Relaxed structures: Cd on CdZnTe2(001)

The contact is strained to fit the semiconductor's face, in one or more orientations, and the learned potential PET-MAD chose the terminations. DFT then relaxed each cell, with the semiconductor's middle held.

A periodic cell with two interfaces (Cd72Te38Zn16), relaxed in r2SCAN:
126
Lattice="4.4678 4.4678 0 -8.9355 8.9355 0 0.164 -2.1211 45.0149" pbc="T T T"
Cd -2.234 2.234 0.862
Cd 2.234 2.234 0.862
Cd -6.702 6.702 0.862
Cd -2.234 6.702 0.862
Te 0 2.234 2.586
Te -4.468 6.702 2.586
Te 0 6.702 2.586
Te -4.468 11.169 2.586
Zn 0 0 4.05
Zn -4.468 4.468 4.05
Zn 0 4.468 4.05
Zn -4.468 8.935 4.05
Te -2.234 4.468 5.514
Te 2.234 4.468 5.514
Te -6.702 8.935 5.514
Te -2.234 8.935 5.514
Cd -2.205 2.233 7.231
Cd 2.252 2.234 7.241
Cd -6.694 6.704 7.238
Cd -2.266 6.7 7.249
Te 0.013 6.682 8.917
Te 0.02 2.174 8.969
Te -4.491 6.757 8.983
Te -4.455 11.19 8.973
Zn 0.041 4.434 10.358
Zn -4.524 4.453 10.358
Zn 0.043 -0.026 10.5
Zn -4.488 9.012 10.489
Te -2.242 4.542 11.727
Te 2.228 4.318 11.901
Te -2.224 8.937 11.922
Te -6.671 8.914 12.042
Cd -2.462 2.245 13.272
Cd -5.748 6.614 13.566
Cd -2.676 6.633 13.631
Cd 2.387 2.193 13.893
Te -0.379 2.615 15.216
Te -0.151 7.157 15.174
Cd -4.236 6.613 16.021
Cd -4.923 9.532 15.963
Cd 3.517 3.486 16.2
Cd -7.085 7.139 16.228
Cd -2.324 4.506 16.329
Cd 1.147 4.954 16.442
Cd -2.151 8.765 16.655
Cd 1.226 0.922 16.884
Cd -3.005 5.935 18.731
Cd -5.707 6.732 18.886
Cd 2.471 4.364 18.959
Cd -8.373 7.633 19.037
Cd -0.287 5.129 19.134
Cd -2.547 2.918 19.192
Cd -3.535 8.958 19.229
Cd -6.093 10.094 19.235
Cd 0.159 2.103 19.383
Cd -0.795 8.127 19.381
Cd -4.245 6.62 21.541
Cd -1.575 5.73 21.734
Cd -6.946 7.485 21.715
Cd 3.756 3.896 21.833
Cd 1.092 4.747 21.847
Cd -4.712 9.757 21.897
Cd 1.489 1.572 22.03
Cd -1.179 2.585 21.997
Cd -3.811 3.522 22.065
Cd -2.003 8.902 22.062
Cd -2.8 6.621 24.346
Cd -5.434 7.638 24.382
Cd 3.086 1.882 24.549
Cd -0.111 5.727 24.523
Cd 0.366 2.698 24.623
Cd 2.625 4.936 24.617
Cd -3.151 9.985 24.567
Cd 0.857 -0.357 24.703
Cd -2.36 3.491 24.763
Cd -5.036 4.387 24.836
Cd -3.987 7.451 27.015
Cd -1.375 6.445 27.189
Cd 1.856 2.622 27.284
Cd 1.364 5.665 27.336
Cd -4.553 10.351 27.253
Cd -0.437 0.277 27.395
Cd -0.851 3.448 27.375
Cd -6.7 8.199 27.405
Cd -3.528 4.336 27.479
Cd -1.841 9.577 27.497
Cd 0.177 1.836 29.725
Cd -4.424 6.015 29.676
Cd 0.12 7.126 29.685
Cd -8.712 7.639 29.723
Te -2.172 6.792 31.329
Te -2.089 2.347 31.408
Te 2.443 2.366 31.361
Te -6.542 6.824 31.414
Cd -2.044 4.603 33.114
Cd 2.344 4.57 33.126
Cd -2.149 9.023 33.098
Cd -6.464 9.077 33.121
Te 0.171 0.117 34.807
Te -4.33 4.572 34.802
Te 0.147 4.581 34.874
Te -4.3 9.048 34.898
Zn 0.154 2.325 36.305
Zn -4.314 6.78 36.307
Zn 0.157 6.834 36.306
Zn -4.303 11.314 36.312
Te -2.078 2.346 37.774
Te 2.393 2.349 37.772
Te -6.54 6.815 37.781
Te -2.077 6.811 37.774
Cd -2.07 4.581 39.5
Cd 2.398 4.581 39.5
Cd -6.538 9.048 39.5
Cd -2.07 9.048 39.5
Te 0.164 0.113 41.224
Te -4.304 4.581 41.224
Te 0.164 4.581 41.224
Te -4.304 9.048 41.224
Zn 0.164 2.347 42.689
Zn -4.304 6.814 42.689
Zn 0.164 6.814 42.689
Zn -4.304 11.282 42.689
Te -2.07 2.347 44.153
Te 2.398 2.347 44.153
Te -6.538 6.814 44.153
Te -2.07 6.814 44.153

A periodic cell with two interfaces (Cd126Te54Zn24), relaxed in r2SCAN:
204
Lattice="-8.9355 0 0 -4.4678 -13.4033 0 -1.5245 -1.2846 47.213" pbc="T T T"
Cd -11.169 -11.169 0.862
Cd -6.702 -11.169 0.862
Cd -11.169 -6.702 0.862
Cd -6.702 -6.702 0.862
Cd -6.702 -2.234 0.862
Cd -2.234 -2.234 0.862
Te -8.935 -11.169 2.586
Te -4.468 -11.169 2.586
Te -8.935 -6.702 2.586
Te -4.468 -6.702 2.586
Te -8.935 -2.234 2.586
Te -4.468 -2.234 2.586
Zn -13.403 -13.403 4.05
Zn -8.936 -13.403 4.05
Zn -8.936 -8.935 4.05
Zn -4.468 -8.935 4.05
Zn -8.935 -4.468 4.05
Zn -4.468 -4.468 4.05
Te -11.169 -13.403 5.514
Te -6.702 -13.403 5.514
Te -11.169 -8.935 5.514
Te -6.702 -8.935 5.514
Te -6.702 -4.468 5.514
Te -2.234 -4.468 5.514
Cd -11.169 -11.167 7.243
Cd -6.7 -11.168 7.243
Cd -11.169 -6.702 7.232
Cd -6.701 -6.701 7.234
Cd -6.701 -2.237 7.242
Cd -2.231 -2.236 7.243
Te -8.936 -6.739 8.947
Te -4.467 -6.664 8.948
Te -8.935 -11.176 8.978
Te -4.467 -11.136 8.961
Te -8.933 -2.274 8.96
Te -4.467 -2.239 8.975
Zn -13.402 -13.408 10.369
Zn -8.946 -13.411 10.427
Zn -8.939 -8.948 10.446
Zn -4.474 -8.873 10.417
Zn -8.936 -4.533 10.424
Zn -4.464 -4.46 10.456
Te -11.195 -13.413 11.883
Te -6.685 -13.409 11.866
Te -11.183 -8.914 11.904
Te -6.697 -8.904 11.915
Te -6.71 -4.498 11.915
Te -2.219 -4.493 11.925
Cd -11.908 -11.184 13.51
Cd -5.944 -11.191 13.482
Cd -7.433 -2.229 13.53
Cd -1.49 -2.207 13.516
Cd -11.099 -6.718 13.731
Cd -6.657 -6.699 13.744
Cd -8.957 -8.11 15.662
Cd -4.483 -5.403 15.738
Cd -4.493 -10.792 15.891
Cd -8.953 -2.74 15.904
Cd -8.958 -13.449 16.027
Cd -11.906 -13.452 16.087
Cd -6.003 -13.449 16.081
Cd -10.399 -10.765 16.103
Cd -7.51 -10.765 16.084
Cd -5.929 -2.73 16.1
Cd -3.038 -2.719 16.084
Cd -11.954 -8.152 16.168
Cd -5.959 -8.157 16.198
Cd -7.489 -5.367 16.213
Cd -10.435 -5.346 16.201
Cd -8.952 -0.886 18.639
Cd -11.94 -11.581 18.696
Cd -5.953 -11.578 18.678
Cd -10.421 -8.911 18.684
Cd -7.478 -8.912 18.729
Cd -8.964 -6.279 18.718
Cd -5.955 -6.223 18.695
Cd -3.016 -6.224 18.67
Cd -10.432 -3.512 18.731
Cd -7.459 -3.515 18.732
Cd -4.479 -3.549 18.743
Cd -8.95 -11.601 18.784
Cd -4.484 -8.926 18.809
Cd -5.975 -0.865 18.781
Cd -2.994 -0.858 18.764
Cd -4.492 -5.399 21.319
Cd -11.944 -13.439 21.425
Cd -8.956 -13.441 21.391
Cd -5.968 -13.443 21.419
Cd -4.494 -10.779 21.389
Cd -11.941 -8.086 21.4
Cd -8.96 -8.082 21.361
Cd -5.983 -8.1 21.446
Cd -10.445 -5.38 21.389
Cd -7.471 -5.375 21.373
Cd -8.963 -2.708 21.381
Cd -10.463 -10.768 21.452
Cd -7.457 -10.77 21.459
Cd -5.985 -2.737 21.496
Cd -3.004 -2.734 21.471
Cd -10.442 -8.893 24.05
Cd -8.955 -6.191 24.04
Cd -5.973 -6.208 24.006
Cd -2.991 -6.213 24.025
Cd -8.949 -11.579 24.102
Cd -5.961 -11.584 24.145
Cd -7.456 -8.895 24.126
Cd -4.489 -8.912 24.137
Cd -8.953 -0.882 24.077
Cd -5.977 -0.86 24.076
Cd -2.981 -0.869 24.083
Cd -11.941 -11.565 24.153
Cd -10.434 -3.53 24.188
Cd -7.476 -3.519 24.206
Cd -4.485 -3.526 24.19
Cd -11.962 -13.452 26.725
Cd -8.954 -13.461 26.682
Cd -11.947 -8.065 26.718
Cd -8.967 -8.066 26.692
Cd -7.495 -5.405 26.729
Cd -4.473 -5.402 26.698
Cd -5.98 -13.468 26.778
Cd -10.453 -10.758 26.803
Cd -7.479 -10.75 26.831
Cd -5.981 -8.113 26.824
Cd -10.452 -5.404 26.835
Cd -4.484 -10.748 26.884
Cd -5.987 -2.773 26.929
Cd -2.983 -2.714 26.91
Cd -8.961 -2.716 26.965
Cd -10.442 -14.16 29.295
Cd -5.971 -6.252 29.261
Cd -5.986 -11.622 29.425
Cd -10.441 -8.753 29.393
Cd -7.502 -14.199 29.517
Cd -11.975 -11.565 29.497
Cd -8.928 -11.56 29.455
Cd -7.497 -8.857 29.492
Cd -4.452 -8.841 29.536
Cd -8.912 -6.204 29.526
Cd -3.039 -6.198 29.524
Cd -4.465 -3.509 29.517
Cd -13.381 -14.177 29.609
Cd -10.448 -3.494 29.623
Cd -7.481 -3.526 29.587
Cd -10.459 -10.491 31.79
Cd -5.981 -9.938 31.832
Cd -6.028 -4.969 31.901
Cd -6.036 -2.083 31.904
Cd -10.47 -5.018 32.01
Cd -1.536 -1.884 31.982
Te -12.676 -10.226 33.577
Te -8.234 -10.23 33.562
Te -8.225 -5.775 33.579
Te -3.807 -5.759 33.557
Te -8.217 -1.283 33.603
Te -3.821 -1.29 33.562
Cd -8.228 -12.463 35.312
Cd -12.709 -12.447 35.333
Cd -8.257 -8.002 35.321
Cd -3.747 -7.982 35.313
Cd -8.234 -3.536 35.318
Cd -3.769 -3.528 35.305
Te -10.462 -12.457 37.04
Te -6.006 -12.461 37.045
Te -6 -7.988 37.022
Te -10.473 -3.521 37.037
Te -5.997 -3.523 37.042
Te -10.471 -7.979 37.054
Zn -10.467 -10.224 38.509
Zn -6 -10.215 38.501
Zn -5.998 -5.753 38.503
Zn -10.467 -5.739 38.516
Zn -5.997 -1.295 38.507
Zn -1.531 -1.297 38.511
Te -12.702 -10.221 39.969
Te -8.231 -10.22 39.97
Te -8.229 -5.754 39.972
Te -3.767 -5.755 39.974
Te -8.231 -1.284 39.971
Te -3.764 -1.284 39.974
Cd -12.694 -12.454 41.699
Cd -8.226 -12.454 41.699
Cd -8.226 -7.986 41.699
Cd -3.758 -7.986 41.699
Cd -8.226 -3.519 41.699
Cd -3.758 -3.519 41.699
Te -10.46 -12.454 43.422
Te -5.992 -12.454 43.422
Te -10.46 -7.986 43.422
Te -5.992 -7.986 43.422
Te -10.46 -3.519 43.422
Te -5.992 -3.519 43.422
Zn -10.46 -10.22 44.887
Zn -5.992 -10.22 44.887
Zn -10.46 -5.752 44.887
Zn -5.992 -5.752 44.887
Zn -5.992 -1.285 44.887
Zn -1.524 -1.285 44.887
Te -12.694 -10.22 46.351
Te -8.226 -10.22 46.351
Te -8.226 -5.752 46.351
Te -3.758 -5.752 46.351
Te -8.226 -1.285 46.351
Te -3.758 -1.285 46.351

A periodic cell with two interfaces (Cd89Te46Zn20), relaxed in r2SCAN:
155
Lattice="4.4678 4.4678 0 -13.4033 8.9355 0 -0.8105 3.5451 43.9387" pbc="T T T"
Cd -2.234 2.234 0.862
Cd -6.702 6.702 0.862
Cd -2.234 6.702 0.862
Cd -11.169 11.169 0.862
Cd -6.702 11.169 0.862
Te 0 2.234 2.586
Te -8.936 6.702 2.586
Te -4.468 6.702 2.586
Te 0 6.702 2.586
Te -8.935 11.169 2.586
Zn -4.468 4.468 4.05
Zn 0 4.468 4.05
Zn -8.936 8.936 4.05
Zn -4.468 8.936 4.05
Zn -8.936 13.403 4.05
Te -2.234 4.468 5.514
Te 2.234 4.468 5.514
Te -11.169 8.935 5.514
Te -6.702 8.935 5.514
Te -2.234 8.935 5.514
Cd -2.28 2.236 7.241
Cd -6.757 6.699 7.249
Cd -11.15 11.167 7.237
Cd -2.251 6.705 7.255
Cd -6.745 11.168 7.257
Te -0.013 2.212 8.916
Te -8.986 6.663 8.997
Te -4.516 6.721 8.961
Te -0.025 6.715 8.991
Te -8.965 11.141 9.015
Zn -0.014 4.417 10.384
Zn -4.518 4.522 10.447
Zn -8.98 13.433 10.429
Zn -8.983 8.871 10.479
Zn -4.545 8.904 10.496
Te -2.221 4.457 11.859
Te 2.187 4.479 11.904
Te -11.258 8.9 11.947
Te -2.282 8.9 11.907
Te -6.809 8.957 12.011
Cd -1.605 6.654 13.605
Cd -10.794 11.16 13.615
Cd -7.691 11.196 13.643
Cd -6.851 6.664 13.699
Cd 1.974 6.737 13.654
Te -4.217 6.29 14.933
Cd 0.177 5.813 15.748
Cd -1.104 8.396 15.923
Cd 0.868 3.004 16.011
Cd 3.209 5.267 16.009
Cd -8.778 8.336 15.961
Cd -11.718 9.129 15.996
Cd -3.639 9.782 16
Cd -9.382 11.299 16.048
Cd -2.072 3.827 16.104
Cd -6.437 10.746 16.264
Cd -5.944 7.918 16.441
Cd -1.698 5.645 18.417
Cd 0.578 7.822 18.428
Cd 1.33 4.881 18.459
Cd -2.437 8.629 18.53
Cd -0.848 2.567 18.619
Cd -11.301 10.852 18.637
Cd -9.039 13.045 18.599
Cd -4.589 6.364 18.65
Cd -8.306 10.112 18.661
Cd -6.022 12.424 18.743
Cd -7.557 7.161 18.779
Cd -5.289 9.506 18.822
Cd -0.439 4.43 20.949
Cd 1.806 6.66 21.032
Cd -1.149 7.396 20.983
Cd -10.811 12.61 21.104
Cd -3.42 5.123 21.16
Cd -6.334 5.93 21.227
Cd -4.096 8.099 21.224
Cd -7.058 8.927 21.229
Cd -10.066 9.688 21.239
Cd -13.055 10.398 21.203
Cd -7.832 11.871 21.212
Cd -4.805 11.179 21.296
Cd 1.275 4.924 23.475
Cd -1.641 5.682 23.53
Cd 0.613 7.888 23.649
Cd -0.944 2.699 23.664
Cd -2.313 8.643 23.655
Cd -5.333 9.368 23.692
Cd -11.335 10.892 23.75
Cd -9.057 13.146 23.652
Cd -4.634 6.356 23.848
Cd -8.35 10.107 23.793
Cd -6.053 12.382 23.762
Cd -7.538 7.161 23.852
Cd -10.922 12.832 26.013
Cd -0.391 4.594 26.077
Cd -1.176 7.423 26.172
Cd -4.045 8.167 26.155
Cd -7.726 11.939 26.204
Cd -3.309 5.215 26.296
Cd 1.764 6.735 26.272
Cd -4.862 11.03 26.259
Cd -7.111 8.938 26.398
Cd -10.105 9.949 26.4
Cd -8.617 14.853 26.367
Cd -1.95 10.401 26.461
Cd -0.816 3.185 28.538
Cd -9.643 12.12 28.507
Cd -5.202 12.672 28.602
Cd -5.392 7.523 28.681
Cd -0.814 8.949 28.7
Te -11.932 12.468 30.231
Te -3.056 8.011 30.277
Te 1.419 8.021 30.276
Te -7.488 12.474 30.32
Te -7.544 8.04 30.455
Cd -2.978 5.789 32.025
Cd 1.391 5.767 31.995
Cd -11.991 10.283 32.02
Cd -3.107 10.184 32.068
Cd -7.492 10.303 32.121
Te -0.797 10.236 33.726
Te -9.766 14.719 33.732
Te -0.789 5.775 33.777
Te -5.28 10.246 33.838
Te -9.773 10.257 33.777
Zn -0.815 3.532 35.227
Zn -5.276 7.974 35.237
Zn -0.798 8.03 35.223
Zn -9.762 12.496 35.225
Zn -5.282 12.501 35.26
Te -7.509 8.012 36.705
Te -3.034 8.009 36.693
Te 1.427 8.012 36.698
Te -11.988 12.482 36.697
Te -7.53 12.485 36.699
Cd -3.044 5.779 38.424
Cd 1.423 5.779 38.424
Cd -7.512 10.247 38.424
Cd -3.044 10.247 38.424
Cd -7.512 14.714 38.424
Te -0.811 5.779 40.148
Te -9.746 10.247 40.148
Te -5.278 10.247 40.148
Te -0.811 10.247 40.148
Te -9.746 14.714 40.148
Zn -0.811 3.545 41.612
Zn -5.278 8.013 41.612
Zn -0.811 8.013 41.612
Zn -9.746 12.481 41.612
Zn -5.278 12.481 41.612
Te -7.512 8.013 43.077
Te -3.044 8.013 43.077
Te 1.423 8.013 43.077
Te -11.98 12.481 43.077
Te -7.512 12.481 43.077

A periodic cell with two interfaces (Cd100Te54Zn24), relaxed in r2SCAN:
178
Lattice="4.4678 8.9355 0 -8.9355 8.9355 0 1.8058 -1.1626 42.8304" pbc="T T T"
Cd -2.234 6.702 0.862
Cd 2.234 6.702 0.862
Cd -6.702 11.169 0.862
Cd -2.234 11.169 0.862
Cd 2.234 11.169 0.862
Cd -2.234 15.637 0.862
Te 0 2.234 2.586
Te -4.468 6.702 2.586
Te 0 6.702 2.586
Te -4.468 11.169 2.586
Te 0 11.169 2.586
Te -4.468 15.637 2.586
Zn 0 4.468 4.05
Zn -4.468 8.935 4.05
Zn 0 8.935 4.05
Zn 4.468 8.936 4.05
Zn -4.468 13.403 4.05
Zn 0 13.403 4.05
Te -2.234 4.468 5.514
Te 2.234 4.468 5.514
Te -6.702 8.936 5.514
Te -2.234 8.935 5.514
Te 2.234 8.936 5.514
Te -2.234 13.403 5.514
Cd -2.238 6.704 7.232
Cd 2.258 6.703 7.235
Cd -6.71 11.167 7.238
Cd -2.208 11.166 7.235
Cd 2.269 11.168 7.236
Cd -2.247 15.639 7.231
Te 0.006 6.738 8.935
Te -4.454 11.119 8.936
Te 0.013 2.243 8.984
Te -4.477 6.69 8.951
Te 0.031 11.158 8.959
Te -4.458 15.623 8.97
Zn 0.007 4.527 10.4
Zn -4.449 8.903 10.423
Zn 0.025 8.943 10.435
Zn 4.477 8.925 10.444
Zn -4.454 13.341 10.385
Zn 0.004 13.394 10.395
Te -2.234 4.495 11.869
Te 2.258 4.489 11.856
Te -2.215 8.917 11.902
Te -6.676 8.953 11.927
Te -2.222 13.346 11.868
Te 2.25 8.871 11.952
Cd -1.551 2.232 13.469
Cd 1.397 2.276 13.466
Cd -2.844 15.617 13.495
Cd -1.82 6.681 13.644
Cd 3.141 6.65 13.567
Cd -2.639 11.141 13.656
Cd 2.339 4.417 15.672
Cd -1.288 13.883 15.668
Cd -0.691 8.378 15.806
Cd -0.132 2.725 15.869
Cd -0.413 5.535 15.934
Cd -3.543 9.412 15.919
Cd -2.96 3.869 15.98
Cd -3.882 12.239 16.033
Cd -4.149 15.042 15.966
Cd -6.053 7.776 16.069
Cd 1.785 9.997 16.161
Cd -3.32 6.64 16.257
Cd -6.303 10.554 16.283
Cd -0.962 11.143 16.273
Cd 2.01 7.196 16.402
Cd 4.539 8.906 16.428
Cd 0.16 4.114 18.623
Cd -0.121 6.969 18.702
Cd -3.209 10.87 18.741
Cd -3.521 13.665 18.729
Cd -5.429 6.388 18.916
Cd -2.878 8.088 18.946
Cd -2.662 5.255 18.988
Cd -3.734 16.445 18.991
Cd -0.375 9.766 19.058
Cd 2.095 11.424 19.122
Cd 0.482 1.37 19.2
Cd -5.967 11.996 19.229
Cd 2.597 5.821 19.331
Cd 2.387 8.639 19.294
Cd -5.68 9.179 19.33
Cd -0.742 12.549 19.287
Cd -0.525 5.478 21.397
Cd -4.187 14.963 21.58
Cd -0.28 2.7 21.815
Cd -3.364 6.602 21.777
Cd -0.826 8.258 21.843
Cd -3.618 9.433 21.774
Cd -1.106 11.077 22.008
Cd -1.414 13.863 22.003
Cd 1.671 9.986 22.096
Cd -6.447 10.508 22.096
Cd 1.943 7.167 22.153
Cd -6.17 7.718 22.154
Cd -2.986 3.872 22.289
Cd 2.217 4.392 22.251
Cd 4.447 8.846 22.34
Cd -3.873 12.212 22.259
Cd -2.913 7.988 24.647
Cd 0.09 4.035 24.704
Cd -0.159 6.84 24.664
Cd -5.44 6.296 24.786
Cd -5.94 11.87 24.798
Cd -3.794 16.358 24.821
Cd -0.369 9.652 24.911
Cd 2.424 8.564 24.963
Cd -3.153 10.772 25.029
Cd 2.12 11.326 25.082
Cd -0.676 12.465 25.069
Cd -2.652 5.228 25.234
Cd -5.633 9.118 25.154
Cd -3.52 13.621 25.18
Cd 2.63 5.708 25.268
Cd 0.473 1.316 25.541
Cd 1.878 3.908 27.424
Cd 1.739 7.109 27.543
Cd -7.228 8.208 27.469
Cd -2.73 6.79 27.628
Cd -2.545 12.36 27.557
Cd -2.592 3.877 27.725
Te -0.494 7.78 29.14
Te -0.275 3.277 29.22
Te -4.956 7.769 29.153
Te 3.99 7.758 29.227
Te -4.869 12.218 29.211
Te -0.371 12.196 29.338
Cd 4.08 5.508 30.941
Cd -0.397 5.556 30.91
Cd -4.872 9.983 30.928
Cd -0.412 1.038 30.959
Cd -4.954 5.578 30.956
Cd -0.407 9.921 31.001
Te -2.655 5.543 32.628
Te 1.832 1.057 32.668
Te 1.823 5.541 32.658
Te -2.662 9.981 32.68
Te 1.835 9.996 32.689
Te -2.669 14.47 32.711
Zn -2.659 3.325 34.116
Zn 1.806 3.305 34.117
Zn -2.653 7.744 34.131
Zn -7.121 7.78 34.149
Zn 1.822 7.755 34.141
Zn -2.658 12.223 34.144
Te -0.427 3.307 35.586
Te -4.883 7.769 35.6
Te -0.419 7.771 35.594
Te 4.049 7.774 35.606
Te -4.9 12.239 35.594
Te -0.419 12.24 35.592
Cd -0.428 1.071 37.316
Cd -4.896 5.539 37.316
Cd -0.428 5.539 37.316
Cd 4.04 5.539 37.316
Cd -4.896 10.007 37.316
Cd -0.428 10.007 37.316
Te 1.806 1.071 39.04
Te -2.662 5.539 39.04
Te 1.806 5.539 39.04
Te -2.662 10.007 39.04
Te 1.806 10.007 39.04
Te -2.662 14.475 39.04
Zn -2.662 3.305 40.504
Zn 1.806 3.305 40.504
Zn -7.13 7.773 40.504
Zn -2.662 7.773 40.504
Zn 1.806 7.773 40.504
Zn -2.662 12.241 40.504
Te -0.428 3.305 41.969
Te -4.896 7.773 41.969
Te -0.428 7.773 41.969
Te 4.04 7.773 41.969
Te -4.896 12.241 41.969
Te -0.428 12.241 41.969
